Relaxed structures from a DFT study of the CsCl-type NiAl(110) / C54 TiSi2(001) junction

They can include metastable forms and reference structures, such as a clean host or a free molecule. Learned potentials proposed many of the starting structures, and made any amorphous part.

The stack (Al40Ni40Si50Ti25), relaxed in r2SCAN under constraints:
155
Lattice="8.1824 0 0 -4.1219 11.6743 0 0 0 33" pbc="T T F"
Ni 2.046 0 6.5
Ni 6.137 0 6.5
Al -0.004 1.459 6.5
Al 4.087 1.459 6.5
Ni 2.038 2.919 6.5
Ni 6.129 2.919 6.5
Al -0.012 4.378 6.5
Al 4.08 4.378 6.5
Ni -2.061 5.837 6.5
Ni 2.03 5.837 6.5
Al -0.019 7.296 6.5
Al 4.072 7.296 6.5
Ni -2.069 8.756 6.5
Ni 2.023 8.756 6.5
Al -0.027 10.215 6.5
Al 4.064 10.215 6.5
Ni 0 0 8.504
Ni 4.091 0 8.504
Al 2.042 1.459 8.504
Al 6.133 1.459 8.504
Ni -0.008 2.919 8.504
Ni 4.084 2.919 8.504
Al 2.034 4.378 8.504
Al 6.125 4.378 8.504
Ni -0.015 5.837 8.504
Ni 4.076 5.837 8.504
Al -2.065 7.296 8.504
Al 2.026 7.296 8.504
Ni -0.023 8.756 8.504
Ni 4.068 8.756 8.504
Al -2.072 10.215 8.504
Al 2.019 10.215 8.504
Ni 2.046 0 10.481
Ni 6.137 0 10.515
Al -0.006 1.487 10.483
Al 4.088 1.479 10.478
Ni 6.125 2.943 10.505
Ni 2.039 2.955 10.519
Al -0.017 4.396 10.505
Al 4.084 4.407 10.508
Ni 2.027 5.818 10.506
Ni -2.057 5.856 10.507
Al -0.014 7.279 10.505
Al 4.068 7.267 10.508
Ni -2.07 8.719 10.519
Ni 2.027 8.732 10.505
Al -0.025 10.187 10.483
Al 4.063 10.195 10.478
Ni 4.154 0 12.402
Ni 8.12 0 12.402
Al 2.04 1.375 12.455
Al 6.136 1.57 12.49
Ni 0.012 2.97 12.498
Ni 4.064 2.953 12.462
Al 2.036 4.433 12.548
Al 6.12 4.396 12.519
Al -2.067 7.241 12.548
Al 2.032 7.278 12.518
Ni -0.043 8.704 12.499
Ni 4.087 8.721 12.462
Al 2.015 10.105 12.491
Al -2.071 10.299 12.455
Ni -0.016 5.837 12.554
Ni 4.076 5.837 12.615
Ni 6.137 0 14.204
Ni 2.058 2.783 14.27
Ni -2.089 8.891 14.271
Al 0.041 1.391 14.456
Al 4.056 1.38 14.466
Al -0.267 4.322 14.534
Al 4.313 4.266 14.527
Al 0.239 7.35 14.534
Al 3.836 7.407 14.527
Al -0.072 10.284 14.456
Al 4.096 10.295 14.466
Ni 2.046 0.001 14.861
Ni 6.136 2.527 14.926
Ni 2.017 5.196 14.923
Ni -2.047 6.479 14.922
Ni 2.015 9.149 14.927
Ti 6.137 0.001 16.623
Si 3.418 0.046 16.741
Ti 2.05 2.328 16.653
Si -0.623 2.442 16.746
Si 0.592 9.235 16.746
Ti -2.081 9.35 16.654
Si -3.449 11.631 16.741
Si 4.761 2.333 16.766
Ti 6.115 4.626 16.769
Si 0.702 4.698 16.78
Si 3.4 4.771 16.773
Si 4.753 6.907 16.773
Si -0.732 6.98 16.78
Ti 2.037 7.051 16.769
Si 3.391 9.344 16.766
Si 2.686 1.135 18.864
Ti -0.002 1.163 18.876
Si 5.494 1.192 18.854
Si 1.389 3.535 18.868
Ti 4.077 3.501 18.889
Si 6.783 3.458 18.902
Ti -0.015 5.839 18.915
Si 2.68 5.821 18.915
Si 5.472 5.856 18.915
Si -1.419 8.142 18.868
Si 1.369 8.219 18.902
Ti 4.075 8.176 18.889
Si -2.716 10.542 18.864
Ti -0.029 10.515 18.876
Si 2.657 10.485 18.854
Si 6.793 1.132 21.018
Si 1.384 1.204 21.016
Ti 4.09 1.168 21.008
Ti -0.005 3.501 21.021
Si 2.695 3.467 21.022
Si 5.468 3.535 21.027
Si -1.402 5.806 21.035
Ti 4.076 5.839 21.032
Si 1.371 5.872 21.035
Si 2.684 8.142 21.027
Si -2.725 8.21 21.022
Ti -0.025 8.176 21.021
Si -1.414 10.473 21.017
Si 1.359 10.545 21.018
Ti 4.062 10.509 21.008
Ti 2.046 0.001 23.177
Si 7.52 0.031 23.173
Si 0.657 2.307 23.173
Ti 6.131 2.336 23.177
Si 3.422 2.366 23.173
Si 4.742 4.642 23.173
Si -0.675 4.7 23.173
Ti 2.034 4.671 23.177
Ti -2.064 7.006 23.177
Si 0.645 6.977 23.173
Si 3.41 7.035 23.173
Ti 2.021 9.341 23.177
Si 4.73 9.312 23.173
Si -0.687 9.37 23.173
Si 0.632 11.646 23.173
Si 3.429 0.031 25.311
Ti 6.137 0.001 25.307
Ti 2.04 2.336 25.307
Si 4.748 2.307 25.311
Si -0.669 2.366 25.311
Si 0.651 4.642 25.311
Si 3.416 4.7 25.311
Ti 6.125 4.671 25.307
Si -0.681 7.035 25.311
Ti 2.027 7.006 25.307
Si 4.736 6.977 25.311
Ti -2.07 9.341 25.307
Si 0.638 9.312 25.311
Si 3.404 9.37 25.311
Si -3.459 11.646 25.311

The stack (Al40Ni40Si50Ti25), relaxed in r2SCAN under constraints:
155
Lattice="8.1824 0 0 -4.1219 11.6743 0 0 0 33" pbc="T T F"
Ni 2.046 0 6.5
Ni 6.137 0 6.5
Al -0.004 1.459 6.5
Al 4.087 1.459 6.5
Ni 2.038 2.919 6.5
Ni 6.129 2.919 6.5
Al -0.012 4.378 6.5
Al 4.08 4.378 6.5
Ni -2.061 5.837 6.5
Ni 2.03 5.837 6.5
Al -0.019 7.296 6.5
Al 4.072 7.296 6.5
Ni -2.069 8.756 6.5
Ni 2.023 8.756 6.5
Al -0.027 10.215 6.5
Al 4.064 10.215 6.5
Ni 0 0 8.504
Ni 4.091 0 8.504
Al 2.042 1.459 8.504
Al 6.133 1.459 8.504
Ni -0.008 2.919 8.504
Ni 4.084 2.919 8.504
Al 2.034 4.378 8.504
Al 6.125 4.378 8.504
Ni -0.015 5.837 8.504
Ni 4.076 5.837 8.504
Al -2.065 7.296 8.504
Al 2.026 7.296 8.504
Ni -0.023 8.756 8.504
Ni 4.068 8.756 8.504
Al -2.072 10.215 8.504
Al 2.019 10.215 8.504
Ni 2.047 0 10.516
Al -0.002 1.479 10.477
Al 4.086 1.486 10.482
Ni 2.035 2.946 10.506
Ni 6.131 2.956 10.518
Al -0.007 4.407 10.509
Al 4.075 4.397 10.506
Ni 6.119 5.821 10.507
Ni 2.034 5.854 10.507
Al -0.022 7.268 10.51
Al 4.077 7.279 10.506
Ni -2.064 8.729 10.504
Ni 2.022 8.721 10.52
Al -0.027 10.195 10.478
Al 4.067 10.187 10.484
Ni 2.016 11.673 10.481
Ni 0.062 0.002 12.403
Ni 4.032 0 12.402
Al 6.132 1.377 12.453
Al 2.046 1.57 12.49
Ni -0.026 2.952 12.461
Ni 4.105 2.967 12.497
Al 2.031 4.397 12.526
Al 6.127 4.434 12.546
Al 2.024 7.242 12.545
Al -2.058 7.279 12.523
Ni -0.005 8.723 12.465
Ni 4.051 8.702 12.501
Al -2.075 10.106 12.487
Al 2.022 10.301 12.457
Ni -0.015 5.834 12.616
Ni 4.074 5.839 12.558
Ni 2.048 0 14.203
Ni 6.15 2.786 14.269
Ni 2.004 8.889 14.27
Al -0.034 1.38 14.466
Al 4.135 1.39 14.455
Al 0.221 4.263 14.527
Al 3.834 4.317 14.533
Al 4.332 7.35 14.537
Al -0.248 7.406 14.527
Al 0.007 10.296 14.467
Al 4.023 10.283 14.456
Ni 2.048 2.528 14.922
Ni 6.112 5.203 14.918
Ni 2.049 6.469 14.912
Ni -2.072 9.143 14.914
Ni 2.019 11.671 14.853
Ti 2.051 0.001 16.621
Si 7.511 0.045 16.738
Ti 6.146 2.328 16.652
Si 3.471 2.441 16.743
Si 4.691 9.233 16.742
Ti 2.015 9.349 16.653
Si 0.649 11.63 16.738
Si 0.675 2.331 16.764
Ti 2.028 4.625 16.767
Si 4.799 4.698 16.779
Si -0.689 4.77 16.772
Si 0.669 6.905 16.77
Ti -2.05 7.049 16.768
Si 3.359 6.978 16.779
Si -0.699 9.341 16.762
Si 6.781 1.133 18.862
Si 1.408 1.19 18.851
Ti 4.094 1.161 18.872
Ti -0.009 3.5 18.886
Si 2.696 3.457 18.9
Si 5.484 3.534 18.866
Si -1.406 5.82 18.913
Ti 4.081 5.838 18.913
Si 1.385 5.855 18.912
Si 2.677 8.141 18.867
Si -2.718 8.218 18.9
Ti -0.012 8.175 18.885
Si -1.429 10.483 18.851
Si 1.379 10.541 18.861
Ti 4.067 10.513 18.871
Si 2.706 1.132 21.015
Ti 0.003 1.168 21.005
Si 5.479 1.205 21.013
Si 1.381 3.536 21.024
Ti 4.09 3.501 21.019
Si 6.79 3.467 21.019
Ti -0.011 5.838 21.03
Si 2.694 5.806 21.032
Si 5.467 5.872 21.032
Si -1.403 8.142 21.024
Si 1.37 8.211 21.018
Ti 4.07 8.176 21.019
Si -2.727 10.546 21.013
Ti -0.026 10.509 21.005
Si 2.681 10.473 21.013
Si 3.433 0.031 23.169
Ti 6.141 0.002 23.173
Ti 2.044 2.337 23.173
Si 4.752 2.307 23.169
Si -0.664 2.366 23.169
Si 0.655 4.642 23.169
Si 3.421 4.701 23.169
Ti 6.129 4.672 23.173
Si -0.677 7.036 23.169
Ti 2.032 7.007 23.173
Si 4.74 6.977 23.169
Ti -2.066 9.341 23.173
Si 0.643 9.312 23.169
Si 3.408 9.371 23.169
Si -3.455 11.647 23.169
Ti 2.05 0.002 25.303
Si 7.524 0.031 25.308
Si 0.661 2.307 25.308
Ti 6.135 2.337 25.303
Si 3.427 2.366 25.308
Si 4.746 4.642 25.308
Si -0.671 4.701 25.308
Ti 2.038 4.672 25.303
Ti -2.059 7.007 25.303
Si 0.649 6.977 25.308
Si 3.415 7.036 25.308
Ti 2.026 9.341 25.303
Si 4.734 9.312 25.308
Si -0.683 9.371 25.308
Si 0.637 11.647 25.308

The stack (Al40Ni40Si50Ti25), relaxed in r2SCAN under constraints:
155
Lattice="8.1824 0 0 -4.1219 11.6743 0 0 0 33" pbc="T T F"
Ni 2.046 0 6.5
Ni 6.137 0 6.5
Al -0.004 1.459 6.5
Al 4.087 1.459 6.5
Ni 2.038 2.919 6.5
Ni 6.129 2.919 6.5
Al -0.012 4.378 6.5
Al 4.08 4.378 6.5
Ni -2.061 5.837 6.5
Ni 2.03 5.837 6.5
Al -0.019 7.296 6.5
Al 4.072 7.296 6.5
Ni -2.069 8.756 6.5
Ni 2.023 8.756 6.5
Al -0.027 10.215 6.5
Al 4.064 10.215 6.5
Ni 0 0 8.504
Ni 4.091 0 8.504
Al 2.042 1.459 8.504
Al 6.133 1.459 8.504
Ni -0.008 2.919 8.504
Ni 4.084 2.919 8.504
Al 2.034 4.378 8.504
Al 6.125 4.378 8.504
Ni -0.015 5.837 8.504
Ni 4.076 5.837 8.504
Al -2.065 7.296 8.504
Al 2.026 7.296 8.504
Ni -0.023 8.756 8.504
Ni 4.068 8.756 8.504
Al -2.072 10.215 8.504
Al 2.019 10.215 8.504
Al -0.002 1.431 10.485
Al 4.087 1.439 10.478
Ni 2.038 2.918 10.517
Ni 6.13 2.918 10.481
Al -0.01 4.398 10.477
Al 4.078 4.405 10.482
Ni -2.059 5.874 10.519
Ni 2.027 5.866 10.507
Al -0.015 7.326 10.509
Al 4.067 7.316 10.506
Ni -2.072 8.739 10.507
Ni 2.026 8.772 10.508
Al -0.03 10.187 10.51
Al 4.069 10.198 10.507
Ni -2.072 11.649 10.503
Ni 2.014 11.64 10.521
Ni 0.054 2.921 12.403
Ni 4.023 2.919 12.402
Al 2.038 1.35 12.488
Al 6.135 1.545 12.458
Al 6.124 4.295 12.455
Al 2.037 4.49 12.49
Ni -0.034 5.871 12.462
Ni 4.096 5.886 12.495
Al 2.022 7.317 12.531
Al -2.063 7.354 12.546
Al -2.066 10.199 12.521
Al 2.016 10.162 12.545
Ni -0.013 11.642 12.466
Ni 4.043 11.621 12.503
Ni -0.022 8.755 12.616
Ni 4.066 8.757 12.558
Ni 2.038 2.92 14.203
Ni 6.116 0.134 14.271
Ni 6.14 5.706 14.268
Al -0.047 1.528 14.457
Al 4.119 1.541 14.467
Al -0.044 4.3 14.466
Al 4.124 4.31 14.455
Al 0.207 7.182 14.527
Al 3.83 7.231 14.534
Al -0.262 10.323 14.528
Al 4.327 10.265 14.537
Ni 2.04 0.389 14.916
Ni 6.13 2.918 14.853
Ni 2.038 5.45 14.919
Ni -2.08 8.125 14.918
Ni 2.039 9.389 14.911
Ti 2.039 2.921 16.621
Si 0.619 0.479 16.742
Ti 6.126 0.596 16.653
Si 4.76 2.877 16.738
Si -0.681 2.966 16.738
Ti 6.136 5.249 16.652
Si 3.459 5.362 16.743
Si 3.413 0.587 16.762
Si 0.665 5.253 16.764
Ti 2.018 7.546 16.766
Si 4.789 7.62 16.78
Si -0.699 7.692 16.773
Si 0.66 9.827 16.77
Si 3.348 9.899 16.778
Ti -2.06 9.97 16.77
Si 2.683 1.73 18.851
Ti -0.004 1.76 18.872
Si 5.491 1.788 18.862
Si -1.411 4.055 18.862
Si 1.398 4.112 18.851
Ti 4.083 4.083 18.872
Ti -0.02 6.421 18.887
Si 2.686 6.379 18.9
Si 5.474 6.455 18.866
Si -1.417 8.741 18.914
Si 1.375 8.776 18.913
Ti 4.07 8.759 18.913
Si -2.728 11.139 18.901
Ti -0.022 11.096 18.886
Si 2.667 11.062 18.867
Si 6.794 1.719 21.014
Si 1.385 1.792 21.014
Ti 4.087 1.755 21.006
Ti -0.006 4.089 21.006
Si 2.696 4.052 21.015
Si 5.47 4.125 21.013
Si -1.402 6.388 21.02
Ti 4.081 6.421 21.019
Si 1.372 6.456 21.024
Si 2.684 8.726 21.033
Si -2.725 8.792 21.033
Ti -0.02 8.759 21.03
Si -1.412 11.062 21.025
Si 1.361 11.131 21.019
Ti 4.061 11.097 21.019
Ti 2.048 0.587 23.174
Si 4.756 0.557 23.17
Si 7.522 0.616 23.17
Si 0.659 2.892 23.17
Ti 6.133 2.922 23.174
Si 3.424 2.951 23.17
Si 4.744 5.227 23.17
Si -0.673 5.286 23.17
Ti 2.035 5.257 23.174
Ti -2.062 7.591 23.174
Si 0.646 7.562 23.17
Si 3.412 7.621 23.17
Si -3.451 9.897 23.17
Ti 2.023 9.926 23.174
Si -0.685 9.956 23.17
Si 0.665 0.557 25.308
Si 3.431 0.616 25.308
Ti 6.139 0.587 25.304
Ti 2.042 2.922 25.304
Si 4.75 2.892 25.308
Si -0.667 2.951 25.308
Si 0.653 5.227 25.308
Si 3.418 5.286 25.308
Ti 6.127 5.257 25.304
Si -0.679 7.621 25.308
Ti 2.029 7.591 25.304
Si 4.738 7.562 25.308
Ti -2.068 9.926 25.304
Si 0.64 9.897 25.308
Si 3.406 9.956 25.308

The stack (Al40Ni40Si50Ti25), relaxed in r2SCAN under constraints:
155
Lattice="8.1824 0 0 -4.1219 11.6743 0 0 0 33" pbc="T T F"
Ni 2.046 0 6.5
Ni 6.137 0 6.5
Al -0.004 1.459 6.5
Al 4.087 1.459 6.5
Ni 2.038 2.919 6.5
Ni 6.129 2.919 6.5
Al -0.012 4.378 6.5
Al 4.08 4.378 6.5
Ni -2.061 5.837 6.5
Ni 2.03 5.837 6.5
Al -0.019 7.296 6.5
Al 4.072 7.296 6.5
Ni -2.069 8.756 6.5
Ni 2.023 8.756 6.5
Al -0.027 10.215 6.5
Al 4.064 10.215 6.5
Ni 0 0 8.504
Ni 4.091 0 8.504
Al 2.042 1.459 8.504
Al 6.133 1.459 8.504
Ni -0.008 2.919 8.504
Ni 4.084 2.919 8.504
Al 2.034 4.378 8.504
Al 6.125 4.378 8.504
Ni -0.015 5.837 8.504
Ni 4.076 5.837 8.504
Al -2.065 7.296 8.504
Al 2.026 7.296 8.504
Ni -0.023 8.756 8.504
Ni 4.068 8.756 8.504
Al -2.072 10.215 8.504
Al 2.019 10.215 8.504
Al -0.019 7.296 10.447
Ni 6.131 0.029 10.486
Al 0.006 1.445 10.523
Al 4.077 1.473 10.523
Ni 2.033 2.92 10.524
Ni 6.135 2.889 10.486
Al 4.08 4.333 10.49
Al -0.016 4.353 10.507
Ni 2.032 5.818 10.49
Ni 6.117 5.824 10.494
Al 4.072 7.296 10.486
Ni -2.07 8.775 10.49
Ni 2.027 8.769 10.493
Al -0.023 10.24 10.507
Al 4.064 10.259 10.489
Ni -2.071 11.673 10.524
Ni 4.053 5.776 12.396
Ni -0.008 5.886 12.399
Ni -0.031 8.707 12.398
Ni 4.091 8.817 12.396
Ni 4.108 0.058 12.532
Ni -0.024 2.86 12.532
Al 6.105 4.386 12.505
Al -2.057 7.275 12.504
Al 2.019 7.317 12.504
Al 2.039 10.207 12.504
Al 2.042 1.459 12.562
Al 6.133 1.459 12.559
Ni 4.064 2.92 12.588
Al 2.025 4.396 12.555
Al -2.063 10.197 12.555
Ni -4.103 11.673 12.588
Al 4.072 7.297 14.205
Al -0.101 4.437 14.299
Al 0.062 10.156 14.299
Al 4.158 4.502 14.528
Al -0.019 7.297 14.469
Al 3.987 10.091 14.527
Al 3.925 1.382 14.554
Al 0.158 1.536 14.554
Ni 6.062 2.925 14.572
Ni 2.082 11.667 14.572
Ni 2.021 5.961 14.673
Ni -2.058 8.632 14.673
Ni 2.051 3.421 14.867
Ni -2.064 6.013 14.892
Ni 2.027 8.58 14.892
Ni -2.089 11.173 14.867
Si 5.405 0.33 16.732
Si 6.862 2.59 16.732
Si 2.693 4.894 16.677
Si -1.393 7.323 16.695
Si 1.356 7.271 16.695
Si -2.73 9.7 16.677
Si 2.845 0.354 16.768
Si 1.239 2.565 16.768
Ti -0.036 4.98 16.822
Si 5.402 4.974 16.797
Ti 4.073 7.297 16.781
Ti 0 9.613 16.822
Si 2.744 9.619 16.797
Ti -0.019 0.241 16.853
Ti 4.104 2.678 16.853
Si 4.767 1.422 18.945
Ti 2.042 1.46 18.922
Si 7.5 1.497 18.945
Si 0.67 3.739 18.92
Si 3.398 3.837 18.944
Ti 6.125 3.803 18.92
Ti 2.025 6.119 18.88
Si 4.738 6.094 18.917
Si -0.694 6.184 18.921
Si 0.657 8.41 18.921
Ti -2.062 8.475 18.88
Si 3.408 8.499 18.917
Si -3.435 10.756 18.944
Ti 2.02 10.79 18.92
Si -0.707 10.855 18.92
Si 0.642 6.088 21.048
Si -0.679 8.506 21.048
Si 0.654 1.423 21.064
Si 3.43 1.496 21.065
Ti 6.134 1.46 21.08
Si -0.666 3.831 21.062
Ti 2.033 3.794 21.076
Si 4.74 3.759 21.062
Ti -2.065 6.129 21.068
Si 3.411 6.171 21.052
Si 4.735 8.423 21.052
Ti 2.028 8.465 21.068
Ti -2.07 10.799 21.076
Si 0.63 10.763 21.062
Si 3.405 10.835 21.062
Si 1.383 0.322 23.215
Ti 4.091 0.292 23.219
Si 6.799 0.263 23.215
Ti -0.006 2.627 23.219
Si 2.702 2.598 23.215
Si 5.468 2.656 23.215
Si -1.395 4.933 23.215
Si 1.37 4.991 23.215
Ti 4.079 4.962 23.219
Ti -0.019 7.297 23.219
Si 2.69 7.267 23.215
Si 5.455 7.326 23.215
Si -1.407 9.602 23.215
Ti 4.067 9.632 23.219
Si 1.358 9.661 23.215
Ti 0 0.292 25.349
Ti 4.085 2.627 25.349
Ti -0.012 4.962 25.349
Ti 4.073 7.297 25.349
Ti -0.025 9.632 25.349
Si 2.708 0.263 25.354
Si 5.474 0.322 25.354
Si 6.793 2.598 25.354
Si 1.377 2.656 25.354
Si 2.696 4.933 25.354
Si 5.462 4.991 25.354
Si -1.401 7.267 25.354
Si 1.364 7.326 25.354
Si 2.684 9.602 25.354
Si -2.733 9.661 25.354

The stack (Al40Ni40Si50Ti25), relaxed in r2SCAN under constraints:
155
Lattice="8.1824 0 0 -4.1219 11.6743 0 0 0 33" pbc="T T F"
Ni 2.046 0 6.5
Ni 6.137 0 6.5
Al -0.004 1.459 6.5
Al 4.087 1.459 6.5
Ni 2.038 2.919 6.5
Ni 6.129 2.919 6.5
Al -0.012 4.378 6.5
Al 4.08 4.378 6.5
Ni -2.061 5.837 6.5
Ni 2.03 5.837 6.5
Al -0.019 7.296 6.5
Al 4.072 7.296 6.5
Ni -2.069 8.756 6.5
Ni 2.023 8.756 6.5
Al -0.027 10.215 6.5
Al 4.064 10.215 6.5
Ni 0 0 8.504
Ni 4.091 0 8.504
Al 2.042 1.459 8.504
Al 6.133 1.459 8.504
Ni -0.008 2.919 8.504
Ni 4.084 2.919 8.504
Al 2.034 4.378 8.504
Al 6.125 4.378 8.504
Ni -0.015 5.837 8.504
Ni 4.076 5.837 8.504
Al -2.065 7.296 8.504
Al 2.026 7.296 8.504
Ni -0.023 8.756 8.504
Ni 4.068 8.756 8.504
Al -2.072 10.215 8.504
Al 2.019 10.215 8.504
Ni 2.036 0.037 10.499
Al 4.09 1.432 10.501
Al -0.012 1.455 10.517
Ni 2.041 2.888 10.503
Ni 6.121 2.921 10.49
Al -0.01 4.336 10.47
Al 4.074 4.355 10.505
Ni -2.061 5.838 10.485
Ni 2.029 5.837 10.493
Al -0.015 7.321 10.506
Al 4.069 7.339 10.469
Ni -2.062 8.753 10.49
Ni 2.018 8.787 10.501
Al -0.031 10.242 10.503
Al 4.07 10.22 10.516
Ni 2.022 11.639 10.499
Ni -0.044 5.764 12.368
Ni 4.103 5.913 12.365
Ni 8.181 -0.001 12.54
Al 6.128 1.446 12.473
Ni 4.084 2.812 12.489
Ni -0.038 2.911 12.532
Al 2.021 4.4 12.492
Al 6.124 4.375 12.513
Al -2.063 7.301 12.515
Al 2.038 7.276 12.489
Ni 4.094 8.763 12.53
Ni -0.028 8.865 12.494
Al -2.073 10.233 12.47
Ni 4.088 0.001 12.567
Al 2.023 1.497 12.593
Al 2.035 10.18 12.592
Al 4.067 4.433 14.212
Al 0 7.246 14.218
Al -0.307 1.38 14.491
Al 0.008 4.453 14.492
Al 4.057 7.219 14.491
Al 4.362 10.292 14.494
Al 4.394 1.478 14.557
Ni 2.04 3.176 14.64
Ni 2.033 8.497 14.632
Al -0.352 10.206 14.555
Ni -2.057 5.833 14.682
Ni 2.033 5.834 14.843
Ni 2.127 0.694 14.9
Ni 6.131 3.281 14.864
Ni -2.068 8.384 14.866
Ni 1.921 10.973 14.903
Si 1.283 9.401 16.647
Si 2.778 2.25 16.65
Si -1.383 4.638 16.693
Si 1.382 4.651 16.706
Si 2.696 6.998 16.713
Si 5.452 7.018 16.691
Si 6.938 0.1 16.766
Si 5.401 2.327 16.794
Ti 0.062 2.386 16.838
Ti 4.083 4.674 16.783
Ti -0.009 6.977 16.786
Si -1.323 9.326 16.795
Ti 4.008 9.268 16.837
Si -2.868 11.554 16.766
Ti -0.026 11.666 16.854
Si 0.696 1.099 18.921
Si 3.412 1.192 18.94
Ti 6.137 1.172 18.935
Si 4.754 3.449 18.91
Si -0.685 3.538 18.93
Ti 2.036 3.477 18.874
Ti -2.055 5.826 18.874
Si 0.664 5.775 18.9
Si 3.408 5.876 18.899
Si 4.756 8.115 18.93
Si -0.683 8.203 18.912
Ti 2.035 8.174 18.875
Ti -2.066 10.479 18.934
Si 0.66 10.46 18.938
Si 3.373 10.552 18.92
Si 0.657 3.453 21.047
Si 3.42 3.531 21.048
Si 4.738 5.784 21.041
Si -0.667 5.868 21.041
Si 0.651 8.121 21.049
Si 3.413 8.199 21.047
Si 4.748 1.119 21.062
Ti 2.046 1.155 21.075
Si 7.534 1.194 21.059
Ti 6.127 3.49 21.064
Ti 2.035 5.826 21.056
Ti -2.057 8.163 21.065
Si -3.464 10.457 21.058
Si -0.677 10.532 21.061
Ti 2.024 10.497 21.075
Si 5.48 0.018 23.21
Ti 4.091 2.324 23.214
Si 6.8 2.294 23.21
Si 1.383 2.353 23.21
Si 2.702 4.629 23.21
Ti -0.006 4.658 23.214
Si 5.468 4.688 23.21
Si -1.395 6.964 23.21
Si 1.37 7.023 23.21
Ti 4.079 6.993 23.214
Ti -0.019 9.328 23.214
Si 2.69 9.299 23.21
Si -2.727 9.357 23.21
Si -1.407 11.634 23.21
Ti -4.116 11.663 23.214
Si 1.389 0.018 25.348
Ti 0 2.324 25.344
Si 2.708 2.294 25.348
Si 5.474 2.353 25.348
Si -1.389 4.629 25.348
Si 1.377 4.688 25.348
Ti 4.085 4.658 25.344
Ti -0.012 6.993 25.344
Si 2.696 6.964 25.348
Si 5.462 7.023 25.348
Si -1.401 9.299 25.348
Ti 4.073 9.328 25.344
Si 1.364 9.357 25.348
Si 2.684 11.634 25.348
Ti -0.025 11.663 25.344

The stack (Al39Ni39Si50Ti25), relaxed in r2SCAN under constraints:
153
Lattice="8.1824 0 0 -4.1219 11.6743 0 0 0 33" pbc="T T F"
Ni 2.046 0 6.5
Ni 6.137 0 6.5
Al -0.004 1.459 6.5
Al 4.087 1.459 6.5
Ni 2.038 2.919 6.5
Ni 6.129 2.919 6.5
Al -0.012 4.378 6.5
Al 4.08 4.378 6.5
Ni -2.061 5.837 6.5
Ni 2.03 5.837 6.5
Al -0.019 7.296 6.5
Al 4.072 7.296 6.5
Ni -2.069 8.756 6.5
Ni 2.023 8.756 6.5
Al -0.027 10.215 6.5
Al 4.064 10.215 6.5
Ni 0 0 8.504
Ni 4.091 0 8.504
Al 2.042 1.459 8.504
Al 6.133 1.459 8.504
Ni -0.008 2.919 8.504
Ni 4.084 2.919 8.504
Al 2.034 4.378 8.504
Al 6.125 4.378 8.504
Ni -0.015 5.837 8.504
Ni 4.076 5.837 8.504
Al -2.065 7.296 8.504
Al 2.026 7.296 8.504
Ni -0.023 8.756 8.504
Ni 4.068 8.756 8.504
Al -2.072 10.215 8.504
Al 2.019 10.215 8.504
Al 4.071 1.436 10.492
Al 0.001 1.456 10.457
Ni 2.032 2.901 10.542
Ni 6.11 2.912 10.499
Al -0.005 4.389 10.495
Al 4.056 4.389 10.482
Ni 2.031 5.859 10.55
Ni 6.113 5.853 10.466
Al -0.016 7.302 10.496
Al 4.067 7.331 10.505
Ni 2.017 8.731 10.521
Ni -2.061 8.791 10.493
Al -0.024 10.203 10.497
Al 4.068 10.19 10.498
Ni 2.013 11.653 10.476
Ni 2.046 0.003 10.558
Ni -0.074 2.889 12.391
Ni 4.028 2.897 12.402
Al 6.11 4.454 12.427
Ni 4.103 5.874 12.444
Al -2.068 7.334 12.45
Ni 4.048 11.668 12.376
Al 6.165 1.355 12.467
Ni -0.052 5.871 12.499
Ni -0.011 8.749 12.503
Al 2.051 10.188 12.525
Ni 0.004 11.635 12.474
Al 2.012 4.375 12.564
Al 2.038 7.263 12.582
Ni 4.092 8.795 12.603
Al -2.056 10.257 12.569
Al 1.931 1.447 12.697
Ni 6.087 2.911 14.142
Al 4.047 1.513 14.395
Al 0.014 4.197 14.396
Al 4.059 4.301 14.396
Al 3.966 10.543 14.443
Al -0.341 7.301 14.467
Al 4.378 7.263 14.462
Al 0.237 10.217 14.457
Ni 0.024 1.573 14.627
Ni 2.107 2.948 14.717
Ni 6.078 0.32 14.761
Ni 6.138 5.448 14.782
Ni 2.009 8.083 14.839
Ni -2.055 9.322 14.8
Ti 2.037 0.509 16.431
Si 7.522 0.535 16.547
Si 0.684 2.791 16.527
Ti 6.125 2.873 16.516
Ti 2.037 5.203 16.489
Si 4.678 0.409 16.597
Si 3.409 2.905 16.598
Si 4.731 5.234 16.622
Si -0.592 5.332 16.589
Si 4.739 9.75 16.636
Ti -2.066 7.499 16.694
Si 0.694 7.555 16.667
Si 3.389 7.616 16.661
Si -0.745 9.835 16.657
Ti 2.035 9.91 16.657
Si 1.395 1.723 18.664
Ti 4.088 1.704 18.727
Si 6.787 1.665 18.681
Ti -0.006 4.008 18.701
Si 2.678 3.996 18.7
Si 5.48 4.055 18.71
Si 1.384 6.374 18.721
Si -1.434 11.029 18.702
Ti 4.056 11.043 18.729
Si -1.394 6.312 18.779
Ti 4.077 6.372 18.762
Si -2.72 8.734 18.796
Ti -0.025 8.701 18.783
Si 2.672 8.683 18.79
Si 1.352 11.087 18.766
Ti -0.004 1.695 20.843
Si 2.692 1.657 20.857
Si 5.479 1.734 20.864
Si -1.393 3.992 20.861
Ti 4.082 4.029 20.855
Si 1.375 4.066 20.856
Si 2.687 6.325 20.879
Ti -0.006 6.364 20.877
Si 5.467 6.397 20.89
Si -1.408 8.667 20.895
Si 1.362 8.737 20.894
Ti 4.067 8.7 20.895
Ti -0.039 11.04 20.869
Si 2.675 11.005 20.879
Si -2.738 11.075 20.867
Si 0.661 0.499 23.022
Ti 6.135 0.528 23.027
Si 3.426 0.558 23.022
Si 4.746 2.834 23.022
Si -0.671 2.892 23.022
Ti 2.038 2.863 23.027
Si 0.649 5.169 23.022
Si 3.414 5.227 23.022
Ti 6.123 5.198 23.027
Ti 2.025 7.533 23.027
Si 4.734 7.503 23.022
Si -0.683 7.562 23.022
Si 0.636 9.838 23.022
Ti -2.072 9.868 23.027
Si 3.402 9.897 23.022
Ti 2.044 0.528 25.157
Si 4.752 0.499 25.161
Si 7.518 0.558 25.161
Si 0.655 2.834 25.161
Si 3.42 2.892 25.161
Ti 6.129 2.863 25.157
Si -0.677 5.227 25.161
Ti 2.031 5.198 25.157
Si 4.74 5.169 25.161
Ti -2.066 7.533 25.157
Si 0.642 7.503 25.161
Si 3.408 7.562 25.161
Si -3.455 9.838 25.161
Si -0.689 9.897 25.161
Ti 2.019 9.868 25.157
